Relaxed structures: Zr5In3

One point defect at a time was put into Zr5In3: Zr vacancy (8-fold site); In-on-Zr antisite (8-fold site); Zr interstitial. The perfect cell has 32 atoms. Its lattice was held, and the atoms relaxed.

Zr5In3 (P63/mcm), relaxed in r2SCAN+SOC:
{"group": "P6_3/mcm", "cell": {"a": 8.533, "c": 5.838}, "sites": [["In", "6g", 0, 0.3947, 0.75], ["Zr", "4d", "1/3", "2/3", 0], ["Zr", "6g", 0, 0.2355, 0.25]]}

A neutral Zr vacancy (8-fold site) in Zr5In3 (P63/mcm), 32-atom cell, relaxed in r2SCAN:
{"group": "P312", "cell": {"a": 8.535, "c": 11.676}, "sites": [["In", "6l", 0.0017, 0.396, 0.3728], ["In", "6l", 0.0076, 0.4051, 0.8831], ["Zr", "1d", "1/3", "2/3", 0.5], ["Zr", "1e", "2/3", "1/3", 0], ["Zr", "1f", "2/3", "1/3", 0.5], ["Zr", "2h", "1/3", "2/3", 0.2381], ["Zr", "2i", "2/3", "1/3", 0.2468], ["Zr", "6l", 0.0001, 0.2388, 0.6259], ["Zr", "6l", 0.2327, 0.008, 0.1259]]}

A neutral Zr vacancy (8-fold site) in Zr5In3 (P63/mcm), 32-atom cell, relaxed in PBEsol:
{"group": "P312", "cell": {"a": 8.516, "c": 11.258}, "sites": [["In", "6l", 0.0137, 0.4094, 0.8852], ["In", "6l", 0.3956, 0.0014, 0.373], ["Zr", "1d", "1/3", "2/3", 0.5], ["Zr", "1e", "2/3", "1/3", 0], ["Zr", "1f", "2/3", "1/3", 0.5], ["Zr", "2h", "1/3", "2/3", 0.2477], ["Zr", "2i", "2/3", "1/3", 0.2426], ["Zr", "6l", 0.0005, 0.2372, 0.6274], ["Zr", "6l", 0.2299, 0.0099, 0.1258]]}

A neutral Zr vacancy (8-fold site) in Zr5In3 (P63/mcm), 32-atom cell, relaxed in r2SCAN+SOC:
{"group": "P312", "cell": {"a": 8.533, "c": 11.676}, "sites": [["In", "6l", 0.0018, 0.3961, 0.3727], ["In", "6l", 0.0073, 0.4049, 0.883], ["Zr", "1d", "1/3", "2/3", 0.5], ["Zr", "1e", "2/3", "1/3", 0], ["Zr", "1f", "2/3", "1/3", 0.5], ["Zr", "2h", "1/3", "2/3", 0.2379], ["Zr", "2i", "2/3", "1/3", 0.2469], ["Zr", "6l", 0.0001, 0.2389, 0.6259], ["Zr", "6l", 0.2329, 0.0078, 0.1259]]}

A neutral In-on-Zr antisite (8-fold site) in Zr5In3 (P63/mcm), 32-atom cell, relaxed in r2SCAN:
{"group": "P312", "cell": {"a": 8.535, "c": 11.676}, "sites": [["In", "1c", "1/3", "2/3", 0], ["In", "6l", 0.3943, 0.0005, 0.3744], ["In", "6l", 0.3965, 0.0009, 0.8734], ["Zr", "1d", "1/3", "2/3", 0.5], ["Zr", "1e", "2/3", "1/3", 0], ["Zr", "1f", "2/3", "1/3", 0.5], ["Zr", "2h", "1/3", "2/3", 0.2527], ["Zr", "2i", "2/3", "1/3", 0.2491], ["Zr", "6l", 0.0009, 0.2378, 0.6251], ["Zr", "6l", 0.2354, 0.0034, 0.1249]]}

A neutral In-on-Zr antisite (8-fold site) in Zr5In3 (P63/mcm), 32-atom cell, relaxed in PBEsol:
{"group": "P312", "cell": {"a": 8.516, "c": 11.258}, "sites": [["In", "1c", "1/3", "2/3", 0], ["In", "6l", 0.0007, 0.3974, 0.8732], ["In", "6l", 0.3947, 0.0018, 0.3747], ["Zr", "1d", "1/3", "2/3", 0.5], ["Zr", "1e", "2/3", "1/3", 0], ["Zr", "1f", "2/3", "1/3", 0.5], ["Zr", "2h", "1/3", "2/3", 0.2573], ["Zr", "2i", "2/3", "1/3", 0.2478], ["Zr", "6l", 0.0003, 0.235, 0.625], ["Zr", "6l", 0.233, 0.0042, 0.1248]]}

A neutral In-on-Zr antisite (8-fold site) in Zr5In3 (P63/mcm), 32-atom cell, relaxed in r2SCAN+SOC:
{"group": "P312", "cell": {"a": 8.533, "c": 11.676}, "sites": [["In", "1c", "1/3", "2/3", 0], ["In", "6l", 0.3943, 0.0005, 0.3744], ["In", "6l", 0.3965, 0.001, 0.8734], ["Zr", "1d", "1/3", "2/3", 0.5], ["Zr", "1e", "2/3", "1/3", 0], ["Zr", "1f", "2/3", "1/3", 0.5], ["Zr", "2h", "1/3", "2/3", 0.2526], ["Zr", "2i", "2/3", "1/3", 0.2491], ["Zr", "6l", 0.0009, 0.2379, 0.6251], ["Zr", "6l", 0.2355, 0.0033, 0.1248]]}

A neutral Zr interstitial in Zr5In3 (P63/mcm), 32-atom cell, relaxed in r2SCAN (doubtful: the result may have an error that comes from the set-up or the analysis):
{"group": "P-62m", "cell": {"a": 8.535, "c": 11.676}, "sites": [["In", "3f", 0, 0.645, 0], ["In", "3g", 0, 0.6063, 0.5], ["In", "6i", 0, 0.3983, 0.2583], ["Zr", "1a", 0, 0, 0], ["Zr", "3f", 0, 0.315, 0], ["Zr", "3g", 0, 0.2348, 0.5], ["Zr", "4h", "1/3", "2/3", 0.1281], ["Zr", "4h", "1/3", "2/3", 0.3787], ["Zr", "6i", 0, 0.769, 0.2464]]}

A neutral Zr interstitial in Zr5In3 (P63/mcm), 32-atom cell, relaxed in PBEsol (doubtful: the result may have an error that comes from the set-up or the analysis):
{"group": "P-62m", "cell": {"a": 8.516, "c": 11.258}, "sites": [["In", "3f", 0, 0.6449, 0], ["In", "3g", 0, 0.6057, 0.5], ["In", "6i", 0, 0.3984, 0.2594], ["Zr", "1a", 0, 0, 0], ["Zr", "3f", 0, 0.3141, 0], ["Zr", "3g", 0, 0.2317, 0.5], ["Zr", "4h", "1/3", "2/3", 0.1283], ["Zr", "4h", "1/3", "2/3", 0.3786], ["Zr", "6i", 0, 0.7711, 0.2493]]}

A neutral Zr interstitial in Zr5In3 (P63/mcm), 32-atom cell, relaxed in r2SCAN+SOC (doubtful: the result may have an error that comes from the set-up or the analysis):
{"group": "P-62m", "cell": {"a": 8.533, "c": 11.676}, "sites": [["In", "3f", 0, 0.645, 0], ["In", "3g", 0, 0.6062, 0.5], ["In", "6i", 0, 0.3983, 0.2583], ["Zr", "1a", 0, 0, 0], ["Zr", "3f", 0, 0.3149, 0], ["Zr", "3g", 0, 0.2349, 0.5], ["Zr", "4h", "1/3", "2/3", 0.1281], ["Zr", "4h", "1/3", "2/3", 0.3787], ["Zr", "6i", 0, 0.7689, 0.2463]]}
